Relaxed structures from a DFT study of SiClCH3 adsorbed on Si-terminated hexagonal MoSi2(10-11)

They can include metastable forms and reference structures, such as a clean host or a free molecule. Learned potentials proposed many of the starting structures, and made any amorphous part.

A slab (CClH3Mo18Si43), relaxed in rev-vdW-DF2 with the first 27 atoms held:
66
Lattice="10.3614 0 0 -1.1248 10.3002 0 0 0 22.5" pbc="T T F"
Si 4.466 0.665 6
Si 9.451 2.389 6.018
Si 7.545 4.098 6
Si 2.169 5.822 6.018
Si 0.262 7.532 6
Si 5.248 9.255 6.018
Si 1.502 1.751 6.596
Si 4.58 5.184 6.596
Si 7.659 8.617 6.596
Si 7.383 1.099 7.139
Mo 5.476 2.832 7.148
Si 0.1 4.532 7.139
Mo 8.555 6.265 7.148
Si 3.179 7.965 7.139
Mo 1.273 9.699 7.148
Mo 9.818 0.487 7.717
Mo 2.536 3.92 7.717
Mo 5.614 7.354 7.717
Si 3.408 1.566 8.296
Mo 8.417 3.292 8.287
Si 6.487 4.999 8.296
Mo 1.134 6.726 8.287
Si -0.796 8.433 8.296
Mo 4.213 10.159 8.287
Si 0.491 2.657 8.839
Si 3.57 6.09 8.839
Si 6.649 9.524 8.839
Si 1.394 0.37 9.374
Si 6.372 2.092 9.419
Si 4.461 3.82 9.361
Si 9.438 5.534 9.428
Si 7.547 7.238 9.373
Si 2.164 8.968 9.418
Si 8.772 1.478 10.063
Si 1.482 4.908 10.082
Si 4.565 8.341 10.078
Mo 2.372 2.552 10.509
Mo 5.422 5.988 10.476
Mo 8.501 9.426 10.483
Si 4.265 0.839 10.615
Si 7.348 4.267 10.603
Si 0.059 7.692 10.573
Mo 6.698 0.192 11.135
Mo 9.782 3.618 11.16
Mo 2.491 7.059 11.171
Mo 8.334 6.492 11.611
Mo 1.038 9.887 11.607
Mo 5.279 3.075 11.658
Si 0.278 1.26 11.844
Si 3.388 4.725 11.841
Si 6.47 8.156 11.851
Si 7.694 2.356 12.214
Si 0.361 5.86 12.24
Si 3.455 9.245 12.213
Si 1.424 3.522 12.795
Si 6.297 5.24 12.833
Si 4.562 6.913 12.824
Si 9.359 8.604 12.826
Si 8.737 0.03 12.856
Si 2.827 1.592 12.946
Si 4.776 2.533 14.055
Cl 5.702 0.91 15.048
H 3.71 4.5 15.151
C 4.329 3.658 15.491
H 5.253 4.063 15.937
H 3.791 3.094 16.266

A slab (CClH3Mo18Si43), relaxed in rev-vdW-DF2 with the first 27 atoms held:
66
Lattice="10.3614 0 0 -1.1248 10.3002 0 0 0 22.5" pbc="T T F"
Si 4.466 0.665 6
Si 9.451 2.389 6.018
Si 7.545 4.098 6
Si 2.169 5.822 6.018
Si 0.262 7.532 6
Si 5.248 9.255 6.018
Si 1.502 1.751 6.596
Si 4.58 5.184 6.596
Si 7.659 8.617 6.596
Si 7.383 1.099 7.139
Mo 5.476 2.832 7.148
Si 0.1 4.532 7.139
Mo 8.555 6.265 7.148
Si 3.179 7.965 7.139
Mo 1.273 9.699 7.148
Mo 9.818 0.487 7.717
Mo 2.536 3.92 7.717
Mo 5.614 7.354 7.717
Si 3.408 1.566 8.296
Mo 8.417 3.292 8.287
Si 6.487 4.999 8.296
Mo 1.134 6.726 8.287
Si -0.796 8.433 8.296
Mo 4.213 10.159 8.287
Si 0.491 2.657 8.839
Si 3.57 6.09 8.839
Si 6.649 9.524 8.839
Si 1.389 0.371 9.373
Si 6.367 2.102 9.418
Si 4.474 3.804 9.373
Si 9.45 5.524 9.421
Si 7.541 7.255 9.359
Si 2.155 8.967 9.428
Si 8.768 1.476 10.079
Si 1.489 4.912 10.063
Si 4.559 8.341 10.081
Mo 2.34 2.561 10.484
Mo 5.453 5.985 10.507
Mo 8.501 9.424 10.473
Si 4.263 0.826 10.574
Si 7.344 4.274 10.614
Si 0.062 7.703 10.604
Mo 9.774 3.626 11.146
Mo 6.695 0.194 11.172
Mo 2.499 7.051 11.16
Mo 5.242 3.022 11.606
Mo 1.052 9.924 11.611
Mo 8.35 6.514 11.656
Si 0.311 1.285 11.85
Si 3.357 4.694 11.844
Si 6.46 8.164 11.835
Si 7.66 2.38 12.211
Si 0.409 5.794 12.211
Si 3.443 9.289 12.241
Si 8.77 0.043 12.827
Si 3.206 1.734 12.823
Si 4.501 6.951 12.798
Si 9.377 8.673 12.837
Si 1.459 3.459 12.855
Si 5.911 5.031 12.954
Si 7.879 5.965 14.057
H 8.994 3.798 14.627
C 8.736 4.716 15.174
Cl 7.21 7.4 15.448
H 9.667 5.166 15.557
H 8.097 4.47 16.034

A slab (CClH3Mo18Si43), relaxed in rev-vdW-DF2 with the first 27 atoms held:
66
Lattice="10.3614 0 0 -1.1248 10.3002 0 0 0 22.5" pbc="T T F"
Si 4.466 0.665 6
Si 9.451 2.389 6.018
Si 7.545 4.098 6
Si 2.169 5.822 6.018
Si 0.262 7.532 6
Si 5.248 9.255 6.018
Si 1.502 1.751 6.596
Si 4.58 5.184 6.596
Si 7.659 8.617 6.596
Si 7.383 1.099 7.139
Mo 5.476 2.832 7.148
Si 0.1 4.532 7.139
Mo 8.555 6.265 7.148
Si 3.179 7.965 7.139
Mo 1.273 9.699 7.148
Mo 9.818 0.487 7.717
Mo 2.536 3.92 7.717
Mo 5.614 7.354 7.717
Si 3.408 1.566 8.296
Mo 8.417 3.292 8.287
Si 6.487 4.999 8.296
Mo 1.134 6.726 8.287
Si -0.796 8.433 8.296
Mo 4.213 10.159 8.287
Si 0.491 2.657 8.839
Si 3.57 6.09 8.839
Si 6.649 9.524 8.839
Si 1.382 0.386 9.361
Si 6.359 2.1 9.428
Si 4.468 3.804 9.373
Si 9.447 5.534 9.418
Si 7.552 7.236 9.374
Si 2.168 8.959 9.419
Si 8.764 1.475 10.082
Si 1.486 4.908 10.078
Si 4.568 8.345 10.063
Mo 2.343 2.555 10.475
Mo 5.422 5.993 10.483
Mo 8.53 9.419 10.508
Si 4.269 0.834 10.603
Si 7.342 4.259 10.573
Si 0.061 7.706 10.614
Mo 2.494 7.058 11.135
Mo 6.703 0.185 11.159
Mo 9.773 3.626 11.171
Mo 5.255 3.058 11.611
Mo 8.321 6.454 11.607
Mo 1.075 9.943 11.658
Si 0.308 1.292 11.84
Si 6.435 8.127 11.844
Si 3.391 4.723 11.851
Si 7.644 2.427 12.24
Si 0.376 5.812 12.213
Si 3.49 9.223 12.214
Si 8.707 0.088 12.794
Si 3.218 1.807 12.832
Si 1.484 3.48 12.824
Si 6.28 5.171 12.826
Si 4.534 6.897 12.856
Si 8.986 8.459 12.946
Si 0.569 9.407 14.056
H 0.617 1.073 15.144
Cl 1.501 7.79 15.055
C 1.24 0.235 15.488
H 2.16 0.644 15.935
H -0.424 9.97 16.262

A slab (CClH3Mo18Si43), relaxed in rev-vdW-DF2 with the first 27 atoms held:
66
Lattice="10.3614 0 0 -1.1248 10.3002 0 0 0 22.5" pbc="T T F"
Si 4.466 0.665 6
Si 9.451 2.389 6.018
Si 7.545 4.098 6
Si 2.169 5.822 6.018
Si 0.262 7.532 6
Si 5.248 9.255 6.018
Si 1.502 1.751 6.596
Si 4.58 5.184 6.596
Si 7.659 8.617 6.596
Si 7.383 1.099 7.139
Mo 5.476 2.832 7.148
Si 0.1 4.532 7.139
Mo 8.555 6.265 7.148
Si 3.179 7.965 7.139
Mo 1.273 9.699 7.148
Mo 9.818 0.487 7.717
Mo 2.536 3.92 7.717
Mo 5.614 7.354 7.717
Si 3.408 1.566 8.296
Mo 8.417 3.292 8.287
Si 6.487 4.999 8.296
Mo 1.134 6.726 8.287
Si -0.796 8.433 8.296
Mo 4.213 10.159 8.287
Si 0.491 2.657 8.839
Si 3.57 6.09 8.839
Si 6.649 9.524 8.839
Si 1.387 0.373 9.379
Si 6.371 2.107 9.426
Si 4.468 3.802 9.379
Si 9.443 5.55 9.421
Si 7.543 7.242 9.373
Si 2.153 8.956 9.422
Si 8.772 1.476 10.083
Si 1.476 4.914 10.073
Si 4.567 8.339 10.081
Si 4.29 0.819 10.52
Mo 5.417 5.988 10.48
Mo 8.494 9.423 10.477
Mo 2.342 2.549 10.553
Si 7.348 4.275 10.581
Si 0.07 7.7 10.585
Mo 6.709 0.184 11.175
Mo 9.75 3.641 11.15
Mo 2.504 7.05 11.207
Mo 5.271 3.035 11.62
Mo 8.339 6.492 11.605
Mo 1.06 9.896 11.606
Si 0.306 1.268 11.847
Si 3.397 4.7 11.796
Si 6.475 8.144 11.837
Si 7.675 2.412 12.23
Si 3.451 9.306 12.227
Si 0.348 5.859 12.264
Si 8.786 0.025 12.833
Si 3.429 1.554 12.792
Si 1.343 3.588 12.764
Si 6.331 5.164 12.812
Si 4.559 6.861 12.823
Si 9.377 8.604 12.822
Si 2.371 2.612 14.63
H 3.986 4.391 15.203
Cl 1.163 1.368 15.775
C 3.339 3.718 15.784
H 2.652 4.318 16.398
H 3.965 3.107 16.452

A slab (CClH3Mo18Si43), relaxed in rev-vdW-DF2 with the first 27 atoms held:
66
Lattice="10.3614 0 0 -1.1248 10.3002 0 0 0 22.5" pbc="T T F"
Si 4.466 0.665 6
Si 9.451 2.389 6.018
Si 7.545 4.098 6
Si 2.169 5.822 6.018
Si 0.262 7.532 6
Si 5.248 9.255 6.018
Si 1.502 1.751 6.596
Si 4.58 5.184 6.596
Si 7.659 8.617 6.596
Si 7.383 1.099 7.139
Mo 5.476 2.832 7.148
Si 0.1 4.532 7.139
Mo 8.555 6.265 7.148
Si 3.179 7.965 7.139
Mo 1.273 9.699 7.148
Mo 9.818 0.487 7.717
Mo 2.536 3.92 7.717
Mo 5.614 7.354 7.717
Si 3.408 1.566 8.296
Mo 8.417 3.292 8.287
Si 6.487 4.999 8.296
Mo 1.134 6.726 8.287
Si -0.796 8.433 8.296
Mo 4.213 10.159 8.287
Si 0.491 2.657 8.839
Si 3.57 6.09 8.839
Si 6.649 9.524 8.839
Si 1.382 0.386 9.361
Si 6.36 2.1 9.428
Si 4.468 3.804 9.373
Si 9.447 5.534 9.418
Si 7.552 7.236 9.374
Si 2.168 8.959 9.419
Si 8.764 1.474 10.082
Si 1.486 4.908 10.077
Si 4.569 8.345 10.063
Mo 2.343 2.554 10.476
Mo 5.422 5.993 10.483
Mo 8.53 9.419 10.508
Si 4.269 0.833 10.603
Si 7.342 4.259 10.573
Si 0.061 7.706 10.614
Mo 2.494 7.058 11.135
Mo 6.704 0.184 11.16
Mo 9.773 3.626 11.171
Mo 5.255 3.058 11.611
Mo 8.321 6.454 11.607
Mo 1.076 9.942 11.658
Si 0.31 1.292 11.842
Si 6.436 8.127 11.843
Si 3.39 4.723 11.851
Si 7.644 2.428 12.24
Si 0.376 5.812 12.212
Si 3.49 9.222 12.214
Si 8.708 0.089 12.795
Si 3.218 1.806 12.833
Si 1.484 3.479 12.825
Si 6.28 5.171 12.826
Si 4.532 6.896 12.856
Si 8.986 8.459 12.945
Si 0.574 9.398 14.054
Cl 1.498 7.774 15.047
H 0.638 1.067 15.151
C 1.255 0.224 15.491
H 2.179 0.624 15.937
H -0.411 9.96 16.264
